Relaxed structures from a DFT study of the reaction SiH2Cl2(g) → SiH2Cl* + Cl* (dissociative adsorption; the two halves go to the two atoms of one dimer) at whichever two nearby dimer atoms give the lowest path (bare Si and bare Si) on clean Si(001)-2×1, strained by +1.5% in its plane

They can include metastable forms and reference structures, such as a clean host or a free molecule. Learned potentials proposed many of the starting structures, and made any amorphous part.

A slab (Cl2H34Si113), relaxed in r2SCAN+rVV10 with the first 64 atoms held:
149
Lattice="15.6054 0 0 0 15.6054 0 0 0 27.5" pbc="T T F"
H 1.951 0.807 6
H 5.852 0.807 6
H 9.753 0.807 6
H 13.655 0.807 6
H 1.951 3.094 6
H 5.852 3.094 6
H 9.753 3.094 6
H 13.655 3.094 6
H 1.951 4.708 6
H 5.852 4.708 6
H 9.753 4.708 6
H 13.655 4.708 6
H 1.951 6.996 6
H 5.852 6.996 6
H 9.753 6.996 6
H 13.655 6.996 6
H 1.951 8.61 6
H 5.852 8.61 6
H 9.753 8.61 6
H 13.655 8.61 6
H 1.951 10.897 6
H 5.852 10.897 6
H 9.753 10.897 6
H 13.655 10.897 6
H 1.951 12.511 6
H 5.852 12.511 6
H 9.753 12.511 6
H 13.655 12.511 6
H 1.951 14.798 6
H 5.852 14.798 6
H 9.753 14.798 6
H 13.655 14.798 6
Si 1.951 1.951 6.955
Si 5.852 1.951 6.955
Si 9.753 1.951 6.955
Si 13.655 1.951 6.955
Si 1.951 5.852 6.955
Si 5.852 5.852 6.955
Si 9.753 5.852 6.955
Si 13.655 5.852 6.955
Si 1.951 9.753 6.955
Si 5.852 9.753 6.955
Si 9.753 9.753 6.955
Si 13.655 9.753 6.955
Si 1.951 13.655 6.955
Si 5.852 13.655 6.955
Si 9.753 13.655 6.955
Si 13.655 13.655 6.955
Si 0 1.951 8.3
Si 3.901 1.951 8.3
Si 7.803 1.951 8.3
Si 11.704 1.951 8.3
Si 0 5.852 8.3
Si 3.901 5.852 8.3
Si 7.803 5.852 8.3
Si 11.704 5.852 8.3
Si 0 9.753 8.3
Si 3.901 9.753 8.3
Si 7.803 9.753 8.3
Si 11.704 9.753 8.3
Si 0 13.655 8.3
Si 3.901 13.655 8.3
Si 7.803 13.655 8.3
Si 11.704 13.655 8.3
Si 3.968 0.001 9.639
Si 7.788 0 9.64
Si 11.762 0 9.637
Si 15.588 0.002 9.649
Si 7.755 3.9 9.636
Si 11.71 3.899 9.642
Si 15.537 3.902 9.642
Si 3.971 7.803 9.634
Si 7.799 7.803 9.643
Si 11.756 7.803 9.636
Si 15.575 7.804 9.64
Si 3.924 11.7 9.65
Si 7.754 11.705 9.639
Si 11.711 11.706 9.643
Si 15.543 11.701 9.646
Si 3.922 3.905 9.65
Si 1.989 0.005 10.882
Si 9.782 0 10.878
Si 1.913 3.901 10.888
Si 9.725 3.91 10.897
Si 1.978 7.806 10.854
Si 9.789 7.803 10.895
Si 1.921 11.7 10.893
Si 9.725 11.694 10.898
Si 5.882 0 11.088
Si 13.676 0.001 11.09
Si 5.841 3.895 11.078
Si 13.616 3.896 11.082
Si 5.886 7.803 11.079
Si 13.668 7.802 11.085
Si 5.839 11.707 11.083
Si 13.619 11.709 11.083
Si 9.755 1.946 12.184
Si 1.954 1.955 12.208
Si 1.943 5.877 12.175
Si 9.743 5.854 12.202
Si 1.956 9.728 12.194
Si 9.745 9.75 12.205
Si 1.956 13.657 12.194
Si 9.755 13.659 12.183
Si 5.87 1.951 12.485
Si 13.633 1.95 12.488
Si 5.916 5.844 12.461
Si 13.608 5.846 12.472
Si 5.914 9.757 12.471
Si 13.61 9.758 12.473
Si 5.869 13.655 12.484
Si 13.636 13.656 12.488
Si 3.833 5.87 13.632
Si 3.807 1.847 13.724
Si 11.569 1.853 13.721
Si 0.099 2.049 13.713
Si 7.928 2.057 13.719
Si 0.069 5.732 13.685
Si 7.954 5.812 13.721
Si 11.571 5.965 13.739
Si 11.573 9.639 13.742
Si 3.844 9.725 13.675
Si 7.957 9.79 13.724
Si 0.073 9.863 13.688
Si 7.928 13.549 13.718
Si 0.108 13.564 13.703
Si 3.801 13.769 13.713
Si 11.571 13.754 13.72
Si 0.997 0.007 14.441
Si 8.798 0 14.445
Si 10.69 3.915 14.43
Si 2.899 11.734 14.438
Si 10.694 11.689 14.432
Si 2.906 3.882 14.459
Si 0.799 7.794 14.458
Si 3.16 7.783 14.853
Si 8.576 7.799 14.868
Si 3.227 0.002 15.13
Si 11.024 0.001 15.131
Si 0.659 3.905 15.121
Si 8.467 3.924 15.096
Si 0.668 11.704 15.103
Si 8.47 11.681 15.095
Si 11.004 7.801 15.159
Cl 7.644 7.787 16.746
Si 3.652 7.54 17.14
Cl 4.221 5.575 17.435
H 4.752 8.422 17.584
H 2.439 7.782 17.958

A slab (Cl2H34Si113), relaxed in r2SCAN+rVV10 with the first 64 atoms held:
149
Lattice="15.6054 0 0 0 15.6054 0 0 0 27.5" pbc="T T F"
H 1.951 0.807 6
H 5.852 0.807 6
H 9.753 0.807 6
H 13.655 0.807 6
H 1.951 3.094 6
H 5.852 3.094 6
H 9.753 3.094 6
H 13.655 3.094 6
H 1.951 4.708 6
H 5.852 4.708 6
H 9.753 4.708 6
H 13.655 4.708 6
H 1.951 6.996 6
H 5.852 6.996 6
H 9.753 6.996 6
H 13.655 6.996 6
H 1.951 8.61 6
H 5.852 8.61 6
H 9.753 8.61 6
H 13.655 8.61 6
H 1.951 10.897 6
H 5.852 10.897 6
H 9.753 10.897 6
H 13.655 10.897 6
H 1.951 12.511 6
H 5.852 12.511 6
H 9.753 12.511 6
H 13.655 12.511 6
H 1.951 14.798 6
H 5.852 14.798 6
H 9.753 14.798 6
H 13.655 14.798 6
Si 1.951 1.951 6.955
Si 5.852 1.951 6.955
Si 9.753 1.951 6.955
Si 13.655 1.951 6.955
Si 1.951 5.852 6.955
Si 5.852 5.852 6.955
Si 9.753 5.852 6.955
Si 13.655 5.852 6.955
Si 1.951 9.753 6.955
Si 5.852 9.753 6.955
Si 9.753 9.753 6.955
Si 13.655 9.753 6.955
Si 1.951 13.655 6.955
Si 5.852 13.655 6.955
Si 9.753 13.655 6.955
Si 13.655 13.655 6.955
Si 0 1.951 8.3
Si 3.901 1.951 8.3
Si 7.803 1.951 8.3
Si 11.704 1.951 8.3
Si 0 5.852 8.3
Si 3.901 5.852 8.3
Si 7.803 5.852 8.3
Si 11.704 5.852 8.3
Si 0 9.753 8.3
Si 3.901 9.753 8.3
Si 7.803 9.753 8.3
Si 11.704 9.753 8.3
Si 0 13.655 8.3
Si 3.901 13.655 8.3
Si 7.803 13.655 8.3
Si 11.704 13.655 8.3
Si 3.964 0.001 9.639
Si 7.786 0 9.645
Si 11.766 0 9.637
Si 15.592 0.001 9.647
Si 3.918 3.899 9.644
Si 7.75 3.901 9.641
Si 11.718 3.9 9.645
Si 15.554 3.899 9.641
Si 3.951 7.803 9.639
Si 7.78 7.803 9.64
Si 11.757 7.803 9.636
Si 15.58 7.804 9.637
Si 3.919 11.705 9.645
Si 7.749 11.704 9.642
Si 11.72 11.705 9.645
Si 15.558 11.704 9.645
Si 1.987 0.005 10.885
Si 9.786 0 10.877
Si 1.926 3.898 10.894
Si 9.726 3.906 10.897
Si 1.964 7.806 10.877
Si 9.776 7.801 10.876
Si 1.931 11.703 10.903
Si 9.728 11.699 10.895
Si 5.877 0.001 11.091
Si 13.68 0.002 11.088
Si 5.831 3.893 11.078
Si 13.632 3.891 11.078
Si 5.869 7.803 11.081
Si 13.671 7.803 11.078
Si 5.829 11.71 11.082
Si 13.634 11.715 11.079
Si 1.955 1.949 12.204
Si 9.752 1.945 12.194
Si 1.919 5.861 12.175
Si 9.72 5.866 12.195
Si 1.931 9.741 12.197
Si 9.723 9.739 12.191
Si 1.957 13.663 12.195
Si 9.753 13.66 12.191
Si 13.65 1.948 12.489
Si 5.848 1.951 12.491
Si 5.866 5.842 12.464
Si 13.669 5.842 12.46
Si 5.865 9.76 12.471
Si 13.669 9.762 12.461
Si 5.849 13.657 12.489
Si 13.649 13.66 12.487
Si 3.784 5.877 13.642
Si 3.788 1.843 13.736
Si 11.584 1.838 13.723
Si 0.111 2.047 13.72
Si 7.914 2.048 13.719
Si 0.114 5.776 13.694
Si 7.916 5.792 13.713
Si 11.606 5.883 13.675
Si 3.796 9.716 13.684
Si 11.606 9.721 13.675
Si 0.113 9.821 13.701
Si 7.922 9.813 13.709
Si 0.113 13.577 13.708
Si 7.916 13.559 13.716
Si 3.787 13.774 13.726
Si 11.583 13.77 13.722
Si 1.006 0.01 14.445
Si 2.878 3.877 14.446
Si 10.666 3.874 14.436
Si 2.88 11.738 14.43
Si 10.669 11.732 14.435
Si 8.801 0.001 14.451
Si 0.708 7.796 14.734
Si 8.483 7.803 14.841
Si 10.888 7.802 14.828
Si 3.09 7.783 14.873
Si 11.03 0.001 15.146
Si 0.65 3.914 15.098
Si 8.45 3.917 15.1
Si 0.661 11.703 15.068
Si 8.452 11.69 15.096
Si 3.233 0.003 15.152
Cl 7.811 7.808 16.809
Si 3.85 7.568 17.087
Cl 4.663 5.674 17.295
H 4.897 8.557 17.428
H 2.731 7.671 18.052

A slab (Cl2H34Si113), relaxed in r2SCAN+rVV10 with the first 64 atoms held:
149
Lattice="15.6054 0 0 0 15.6054 0 0 0 27.5" pbc="T T F"
H 1.951 0.807 6
H 5.852 0.807 6
H 9.753 0.807 6
H 13.655 0.807 6
H 1.951 3.094 6
H 5.852 3.094 6
H 9.753 3.094 6
H 13.655 3.094 6
H 1.951 4.708 6
H 5.852 4.708 6
H 9.753 4.708 6
H 13.655 4.708 6
H 1.951 6.996 6
H 5.852 6.996 6
H 9.753 6.996 6
H 13.655 6.996 6
H 1.951 8.61 6
H 5.852 8.61 6
H 9.753 8.61 6
H 13.655 8.61 6
H 1.951 10.897 6
H 5.852 10.897 6
H 9.753 10.897 6
H 13.655 10.897 6
H 1.951 12.511 6
H 5.852 12.511 6
H 9.753 12.511 6
H 13.655 12.511 6
H 1.951 14.798 6
H 5.852 14.798 6
H 9.753 14.798 6
H 13.655 14.798 6
Si 1.951 1.951 6.955
Si 5.852 1.951 6.955
Si 9.753 1.951 6.955
Si 13.655 1.951 6.955
Si 1.951 5.852 6.955
Si 5.852 5.852 6.955
Si 9.753 5.852 6.955
Si 13.655 5.852 6.955
Si 1.951 9.753 6.955
Si 5.852 9.753 6.955
Si 9.753 9.753 6.955
Si 13.655 9.753 6.955
Si 1.951 13.655 6.955
Si 5.852 13.655 6.955
Si 9.753 13.655 6.955
Si 13.655 13.655 6.955
Si 0 1.951 8.3
Si 3.901 1.951 8.3
Si 7.803 1.951 8.3
Si 11.704 1.951 8.3
Si 0 5.852 8.3
Si 3.901 5.852 8.3
Si 7.803 5.852 8.3
Si 11.704 5.852 8.3
Si 0 9.753 8.3
Si 3.901 9.753 8.3
Si 7.803 9.753 8.3
Si 11.704 9.753 8.3
Si 0 13.655 8.3
Si 3.901 13.655 8.3
Si 7.803 13.655 8.3
Si 11.704 13.655 8.3
Si 3.965 0 9.639
Si 7.787 0 9.643
Si 11.768 0.001 9.638
Si 15.591 0.001 9.643
Si 3.915 3.901 9.644
Si 7.74 3.902 9.64
Si 11.72 3.9 9.643
Si 15.54 3.902 9.64
Si 3.965 7.803 9.638
Si 7.788 7.803 9.644
Si 11.77 7.803 9.637
Si 15.59 7.802 9.644
Si 3.916 11.704 9.645
Si 7.741 11.703 9.642
Si 11.717 11.703 9.646
Si 15.54 11.703 9.64
Si 1.986 -0.001 10.879
Si 9.786 0.001 10.877
Si 1.915 3.901 10.88
Si 9.723 3.9 10.88
Si 1.985 7.801 10.878
Si 9.79 7.803 10.877
Si 1.916 11.702 10.88
Si 9.72 11.699 10.887
Si 5.88 0.002 11.089
Si 13.684 0.002 11.088
Si 5.823 3.902 11.088
Si 13.625 3.904 11.092
Si 5.878 7.805 11.087
Si 13.683 7.802 11.088
Si 5.824 11.703 11.091
Si 13.625 11.702 11.092
Si 1.95 1.95 12.187
Si 9.752 1.949 12.188
Si 1.95 5.852 12.187
Si 9.76 5.851 12.179
Si 9.755 9.748 12.195
Si 1.949 9.75 12.188
Si 1.951 13.654 12.187
Si 9.756 13.657 12.183
Si 5.851 1.952 12.487
Si 13.653 1.952 12.488
Si 5.85 5.855 12.482
Si 13.646 5.855 12.491
Si 13.649 9.748 12.489
Si 5.848 9.753 12.49
Si 5.849 13.656 12.486
Si 13.658 13.657 12.485
Si 3.784 1.847 13.716
Si 11.585 1.855 13.715
Si 0.116 2.052 13.716
Si 7.917 2.064 13.717
Si 0.113 5.749 13.713
Si 7.931 5.762 13.681
Si 3.784 5.955 13.715
Si 11.579 5.972 13.726
Si 3.781 9.646 13.718
Si 11.585 9.629 13.727
Si 7.921 9.847 13.706
Si 0.114 9.853 13.714
Si 0.118 13.551 13.715
Si 7.92 13.568 13.706
Si 3.783 13.757 13.717
Si 11.591 13.764 13.707
Si 1.001 -0.001 14.441
Si 8.802 0.013 14.441
Si 2.904 3.901 14.439
Si 10.704 3.915 14.433
Si 0.996 7.8 14.439
Si 2.902 11.701 14.441
Si 10.731 11.697 14.416
Si 8.764 7.803 14.518
Si 3.229 0 15.135
Si 11.03 0.003 15.126
Si 0.675 3.902 15.128
Si 8.475 3.923 15.113
Si 3.223 7.799 15.136
Si 0.673 11.701 15.131
Si 8.511 11.71 15.078
Si 11.039 7.802 15.191
Cl 7.295 7.464 16.937
Cl 5.578 10.347 17.057
Si 7.056 9.264 17.94
H 8.335 9.984 17.853
H 6.639 8.913 19.306

A slab (Cl2H34Si113), relaxed in r2SCAN+rVV10 with the first 64 atoms held:
149
Lattice="15.6054 0 0 0 15.6054 0 0 0 27.5" pbc="T T F"
H 1.951 0.807 6
H 5.852 0.807 6
H 9.753 0.807 6
H 13.655 0.807 6
H 1.951 3.094 6
H 5.852 3.094 6
H 9.753 3.094 6
H 13.655 3.094 6
H 1.951 4.708 6
H 5.852 4.708 6
H 9.753 4.708 6
H 13.655 4.708 6
H 1.951 6.996 6
H 5.852 6.996 6
H 9.753 6.996 6
H 13.655 6.996 6
H 1.951 8.61 6
H 5.852 8.61 6
H 9.753 8.61 6
H 13.655 8.61 6
H 1.951 10.897 6
H 5.852 10.897 6
H 9.753 10.897 6
H 13.655 10.897 6
H 1.951 12.511 6
H 5.852 12.511 6
H 9.753 12.511 6
H 13.655 12.511 6
H 1.951 14.798 6
H 5.852 14.798 6
H 9.753 14.798 6
H 13.655 14.798 6
Si 1.951 1.951 6.955
Si 5.852 1.951 6.955
Si 9.753 1.951 6.955
Si 13.655 1.951 6.955
Si 1.951 5.852 6.955
Si 5.852 5.852 6.955
Si 9.753 5.852 6.955
Si 13.655 5.852 6.955
Si 1.951 9.753 6.955
Si 5.852 9.753 6.955
Si 9.753 9.753 6.955
Si 13.655 9.753 6.955
Si 1.951 13.655 6.955
Si 5.852 13.655 6.955
Si 9.753 13.655 6.955
Si 13.655 13.655 6.955
Si 0 1.951 8.3
Si 3.901 1.951 8.3
Si 7.803 1.951 8.3
Si 11.704 1.951 8.3
Si 0 5.852 8.3
Si 3.901 5.852 8.3
Si 7.803 5.852 8.3
Si 11.704 5.852 8.3
Si 0 9.753 8.3
Si 3.901 9.753 8.3
Si 7.803 9.753 8.3
Si 11.704 9.753 8.3
Si 0 13.655 8.3
Si 3.901 13.655 8.3
Si 7.803 13.655 8.3
Si 11.704 13.655 8.3
Si 3.966 0 9.639
Si 7.788 0 9.645
Si 11.769 0 9.639
Si 15.591 0 9.645
Si 3.916 3.901 9.645
Si 7.739 3.901 9.639
Si 11.719 3.9 9.642
Si 15.541 3.902 9.639
Si 3.966 7.803 9.64
Si 7.789 7.803 9.644
Si 11.769 7.803 9.637
Si 15.592 7.803 9.646
Si 3.915 11.704 9.645
Si 7.738 11.704 9.639
Si 11.716 11.704 9.644
Si 15.539 11.704 9.639
Si 1.986 -0.001 10.88
Si 1.916 3.901 10.88
Si 9.72 3.898 10.877
Si 1.987 7.801 10.882
Si 9.79 7.802 10.878
Si 1.914 11.703 10.878
Si 9.716 11.702 10.881
Si 9.789 15.604 10.879
Si 5.88 0.001 11.091
Si 13.683 0 11.091
Si 5.824 3.903 11.091
Si 13.625 3.9 11.088
Si 5.881 7.803 11.09
Si 13.682 7.804 11.089
Si 5.823 11.704 11.091
Si 13.623 11.706 11.088
Si 9.754 1.949 12.187
Si 1.951 1.951 12.187
Si 1.95 5.85 12.191
Si 9.757 5.848 12.18
Si 1.947 9.754 12.188
Si 9.752 9.751 12.189
Si 1.95 13.653 12.187
Si 9.752 13.654 12.188
Si 5.853 1.952 12.489
Si 13.654 1.951 12.488
Si 5.857 5.854 12.49
Si 13.65 5.851 12.485
Si 5.855 9.753 12.489
Si 13.648 9.756 12.485
Si 5.852 13.655 12.491
Si 13.653 13.655 12.489
Si 11.586 1.847 13.716
Si 3.783 1.852 13.715
Si 0.118 2.058 13.717
Si 7.922 2.056 13.717
Si 0.11 5.743 13.712
Si 7.931 5.747 13.706
Si 3.789 5.958 13.72
Si 11.584 5.959 13.715
Si 11.583 9.647 13.719
Si 3.784 9.661 13.714
Si 0.109 9.866 13.712
Si 7.921 9.855 13.719
Si 0.118 13.55 13.716
Si 7.921 13.548 13.718
Si 3.782 13.762 13.718
Si 11.584 13.758 13.717
Si 0.997 0.001 14.439
Si 8.799 -0.001 14.441
Si 2.903 3.908 14.443
Si 10.705 3.903 14.439
Si 0.973 7.806 14.426
Si 8.81 7.801 14.438
Si 2.898 11.71 14.445
Si 10.704 11.702 14.441
Si 3.224 0.005 15.134
Si 11.027 0 15.135
Si 0.672 3.904 15.139
Si 8.476 3.906 15.134
Si 3.198 7.812 15.105
Si 11.037 7.801 15.147
Si 0.669 11.706 15.142
Si 8.476 11.701 15.14
Cl 6.404 6.979 16.849
H 3.876 5.813 17.578
Si 4.94 6.592 18.236
Cl 4.179 8.336 18.961
H 5.574 5.864 19.348

A slab (Cl2H34Si113), relaxed in r2SCAN+rVV10 with the first 64 atoms held:
149
Lattice="15.6054 0 0 0 15.6054 0 0 0 27.5" pbc="T T F"
H 1.951 0.807 6
H 5.852 0.807 6
H 9.753 0.807 6
H 13.655 0.807 6
H 1.951 3.094 6
H 5.852 3.094 6
H 9.753 3.094 6
H 13.655 3.094 6
H 1.951 4.708 6
H 5.852 4.708 6
H 9.753 4.708 6
H 13.655 4.708 6
H 1.951 6.996 6
H 5.852 6.996 6
H 9.753 6.996 6
H 13.655 6.996 6
H 1.951 8.61 6
H 5.852 8.61 6
H 9.753 8.61 6
H 13.655 8.61 6
H 1.951 10.897 6
H 5.852 10.897 6
H 9.753 10.897 6
H 13.655 10.897 6
H 1.951 12.511 6
H 5.852 12.511 6
H 9.753 12.511 6
H 13.655 12.511 6
H 1.951 14.798 6
H 5.852 14.798 6
H 9.753 14.798 6
H 13.655 14.798 6
Si 1.951 1.951 6.955
Si 5.852 1.951 6.955
Si 9.753 1.951 6.955
Si 13.655 1.951 6.955
Si 1.951 5.852 6.955
Si 5.852 5.852 6.955
Si 9.753 5.852 6.955
Si 13.655 5.852 6.955
Si 1.951 9.753 6.955
Si 5.852 9.753 6.955
Si 9.753 9.753 6.955
Si 13.655 9.753 6.955
Si 1.951 13.655 6.955
Si 5.852 13.655 6.955
Si 9.753 13.655 6.955
Si 13.655 13.655 6.955
Si 0 1.951 8.3
Si 3.901 1.951 8.3
Si 7.803 1.951 8.3
Si 11.704 1.951 8.3
Si 0 5.852 8.3
Si 3.901 5.852 8.3
Si 7.803 5.852 8.3
Si 11.704 5.852 8.3
Si 0 9.753 8.3
Si 3.901 9.753 8.3
Si 7.803 9.753 8.3
Si 11.704 9.753 8.3
Si 0 13.655 8.3
Si 3.901 13.655 8.3
Si 7.803 13.655 8.3
Si 11.704 13.655 8.3
Si 11.728 0.001 9.65
Si 15.553 0.002 9.643
Si 3.934 3.902 9.646
Si 7.777 3.902 9.648
Si 11.751 3.902 9.643
Si 15.569 3.899 9.636
Si 3.935 7.805 9.634
Si 7.754 7.804 9.633
Si 11.742 7.801 9.638
Si 15.573 7.8 9.647
Si 3.949 11.704 9.642
Si 7.777 11.704 9.65
Si 11.751 11.704 9.64
Si 15.585 11.708 9.641
Si 3.92 15.602 9.643
Si 7.749 15.603 9.634
Si 9.725 0 10.881
Si 1.942 3.903 10.89
Si 9.77 3.904 10.896
Si 1.96 7.801 10.89
Si 9.742 7.803 10.863
Si 1.969 11.706 10.89
Si 9.771 11.701 10.894
Si 1.93 15.603 10.891
Si 13.64 0.008 11.099
Si 5.856 3.903 11.083
Si 13.665 3.896 11.084
Si 5.845 7.811 11.075
Si 13.654 7.795 11.086
Si 5.863 11.703 11.094
Si 13.672 11.711 11.075
Si 5.836 15.597 11.077
Si 9.755 1.945 12.198
Si 1.898 1.951 12.187
Si 1.952 5.852 12.206
Si 9.783 5.866 12.178
Si 9.782 9.739 12.177
Si 2.002 9.753 12.187
Si 1.951 13.654 12.207
Si 9.753 13.658 12.196
Si 5.877 1.942 12.465
Si 13.676 1.957 12.503
Si 13.656 5.842 12.483
Si 5.836 5.861 12.467
Si 5.819 9.751 12.489
Si 13.636 9.76 12.457
Si 5.857 13.658 12.492
Si 13.657 13.653 12.483
Si 7.924 1.831 13.731
Si 3.804 1.948 13.664
Si 0.137 1.955 13.742
Si 11.6 2.045 13.714
Si 0.107 5.748 13.721
Si 11.584 5.8 13.694
Si 7.915 5.889 13.664
Si 3.792 5.969 13.73
Si 3.761 9.748 13.743
Si 7.912 9.722 13.662
Si 0.097 9.752 13.663
Si 11.58 9.807 13.695
Si 3.796 13.546 13.729
Si 11.595 13.562 13.716
Si 0.107 13.758 13.728
Si 7.922 13.769 13.73
Si 2.843 3.944 14.423
Si 8.836 3.872 14.429
Si 1.061 7.763 14.429
Si 1.065 11.739 14.426
Si 8.843 11.733 14.431
Si 2.835 15.564 14.424
Si 10.713 0.002 14.454
Si 11.033 7.803 14.843
Si 8.63 7.807 14.867
Si 0.628 0.033 15.081
Si 0.636 3.876 15.081
Si 11.049 3.921 15.076
Si 3.271 7.837 15.102
Si 3.274 11.67 15.086
Si 11.058 11.685 15.084
Si 8.483 15.602 15.152
Cl 7.921 7.805 16.826
Cl 13.925 7.758 16.841
Si 11.851 7.794 17.027
H 11.46 6.587 17.791
H 11.502 9.016 17.786

A slab (Cl2H34Si113), relaxed in r2SCAN+rVV10 with the first 64 atoms held:
149
Lattice="15.6054 0 0 0 15.6054 0 0 0 27.5" pbc="T T F"
H 1.951 0.807 6
H 5.852 0.807 6
H 9.753 0.807 6
H 13.655 0.807 6
H 1.951 3.094 6
H 5.852 3.094 6
H 9.753 3.094 6
H 13.655 3.094 6
H 1.951 4.708 6
H 5.852 4.708 6
H 9.753 4.708 6
H 13.655 4.708 6
H 1.951 6.996 6
H 5.852 6.996 6
H 9.753 6.996 6
H 13.655 6.996 6
H 1.951 8.61 6
H 5.852 8.61 6
H 9.753 8.61 6
H 13.655 8.61 6
H 1.951 10.897 6
H 5.852 10.897 6
H 9.753 10.897 6
H 13.655 10.897 6
H 1.951 12.511 6
H 5.852 12.511 6
H 9.753 12.511 6
H 13.655 12.511 6
H 1.951 14.798 6
H 5.852 14.798 6
H 9.753 14.798 6
H 13.655 14.798 6
Si 1.951 1.951 6.955
Si 5.852 1.951 6.955
Si 9.753 1.951 6.955
Si 13.655 1.951 6.955
Si 1.951 5.852 6.955
Si 5.852 5.852 6.955
Si 9.753 5.852 6.955
Si 13.655 5.852 6.955
Si 1.951 9.753 6.955
Si 5.852 9.753 6.955
Si 9.753 9.753 6.955
Si 13.655 9.753 6.955
Si 1.951 13.655 6.955
Si 5.852 13.655 6.955
Si 9.753 13.655 6.955
Si 13.655 13.655 6.955
Si 0 1.951 8.3
Si 3.901 1.951 8.3
Si 7.803 1.951 8.3
Si 11.704 1.951 8.3
Si 0 5.852 8.3
Si 3.901 5.852 8.3
Si 7.803 5.852 8.3
Si 11.704 5.852 8.3
Si 0 9.753 8.3
Si 3.901 9.753 8.3
Si 7.803 9.753 8.3
Si 11.704 9.753 8.3
Si 0 13.655 8.3
Si 3.901 13.655 8.3
Si 7.803 13.655 8.3
Si 11.704 13.655 8.3
Si 3.928 0.002 9.65
Si 11.738 0 9.638
Si 15.552 0 9.636
Si 3.951 3.901 9.633
Si 7.764 3.902 9.635
Si 15.579 3.899 9.647
Si 3.925 7.801 9.648
Si 7.749 7.801 9.639
Si 11.736 7.804 9.632
Si 15.555 7.804 9.631
Si 3.951 11.704 9.631
Si 7.783 11.702 9.642
Si 15.577 11.705 9.649
Si 7.768 0.005 9.652
Si 11.737 3.9 9.654
Si 11.75 11.703 9.653
Si 1.925 0 10.88
Si 9.762 0.012 10.896
Si 1.975 3.901 10.88
Si 9.737 3.905 10.892
Si 1.923 7.802 10.881
Si 9.744 7.797 10.861
Si 1.976 11.704 10.878
Si 9.764 11.694 10.906
Si 5.846 0.011 11.097
Si 5.857 3.904 11.078
Si 13.665 3.892 11.091
Si 5.838 7.792 11.095
Si 13.646 7.809 11.071
Si 5.866 11.702 11.067
Si 13.669 11.709 11.105
Si 13.644 15.601 11.085
Si 1.951 1.951 12.188
Si 9.756 1.962 12.217
Si 1.952 5.852 12.19
Si 9.719 5.862 12.166
Si 9.781 9.726 12.185
Si 1.952 9.754 12.186
Si 1.95 13.654 12.186
Si 9.807 13.659 12.198
Si 13.658 1.94 12.49
Si 5.854 1.968 12.494
Si 5.858 5.838 12.494
Si 13.676 5.858 12.457
Si 13.659 9.745 12.487
Si 5.837 9.76 12.468
Si 5.832 13.647 12.464
Si 13.645 13.665 12.504
Si 11.594 5.889 13.628
Si 0.12 1.842 13.716
Si 11.602 1.862 13.739
Si 3.783 2.063 13.717
Si 7.913 2.087 13.742
Si 3.787 5.744 13.715
Si 7.937 5.779 13.706
Si 0.118 5.958 13.716
Si 0.12 9.649 13.715
Si 7.912 9.704 13.673
Si 11.585 9.783 13.703
Si 3.782 9.86 13.716
Si 3.78 13.548 13.714
Si 7.901 13.668 13.679
Si 11.579 13.672 13.745
Si 0.118 13.759 13.713
Si 2.913 0.003 14.438
Si 8.859 0.064 14.437
Si 0.989 3.901 14.443
Si 2.912 7.8 14.44
Si 0.998 11.705 14.44
Si 8.907 11.689 14.418
Si 10.688 3.898 14.472
Si 8.557 7.756 14.858
Si 10.969 7.802 14.861
Si 11.107 11.707 15.027
Si 3.216 3.905 15.133
Si 8.454 3.937 15.139
Si 0.683 7.804 15.131
Si 3.227 11.704 15.136
Si 0.688 15.602 15.126
Si 11.067 15.587 15.087
Cl 7.846 7.796 16.814
Si 11.818 7.516 17.022
H 13.261 7.861 17.062
Cl 11.66 5.498 17.487
H 11.083 8.268 18.062
